Relaxed surfaces of YW2Si2C (P4/mmm)

Miller indices refer to the conventional cell with roughly a = 4.0 Å, c = 5.3 Å. A slab's termination, or an adsorbate's site, needn't be the most stable one. Unless it was free, the lattice is the bulk crystal's, which may come from another functional.

A (001) slab (6 C, 12 Si, 12 W and 6 Y atoms), relaxed in r2SCAN:
36
Lattice="4.1968 0 0 0 8.3936 0 0 0 31.2349" pbc="T T F"
Y 0 0 8.005
Si 2.098 1.994 8.671
Si 2.098 6.4 8.671
C 0 4.197 10.148
W 2.098 4.197 10.208
W 0 2.135 10.306
W 0 6.259 10.306
C 0 0 10.499
W 2.098 0 10.472
Si 2.098 2.168 11.762
Si 2.098 6.225 11.762
Y 0 4.197 12.91
Y 0 0 13.014
Si 2.098 2.112 14.119
Si 2.098 6.282 14.119
W 2.098 0 15.609
W 0 2.098 15.617
C 0 4.197 15.583
W 2.098 4.197 15.626
W 0 6.295 15.617
C 0 0 15.652
Si 2.098 2.085 17.116
Si 2.098 6.309 17.116
Y 0 4.197 18.221
Y 0 0 18.325
Si 2.098 2.029 19.473
Si 2.098 6.365 19.473
C 0 4.197 20.736
W 2.098 4.197 20.763
W 0 2.062 20.929
W 0 6.332 20.929
W 2.098 0 21.026
C 0 0 21.087
Si 2.098 2.203 22.564
Si 2.098 6.191 22.564
Y 0 4.197 23.23

A (001) slab (3 C, 6 Si, 6 W and 3 Y atoms), relaxed in r2SCAN with the first 6 atoms held:
18
Lattice="4.1968 0 0 0 4.1968 0 0 0 30.0707" pbc="T T F"
Y 0 0 12.962
Si 2.098 2.098 14.126
C 0 0 15.617
W 2.098 0 15.617
W 0 2.098 15.617
Si 2.098 2.098 17.109
Y 0 0 7.98
Si 2.098 2.098 8.659
W 2.098 0 10.325
W 0 2.098 10.325
C 0 0 10.387
Si 2.098 2.098 11.784
Y 0 0 18.256
Si 2.098 2.098 19.45
C 0 0 20.799
W 2.098 0 20.943
W 0 2.098 20.943
Si 2.098 2.098 22.329
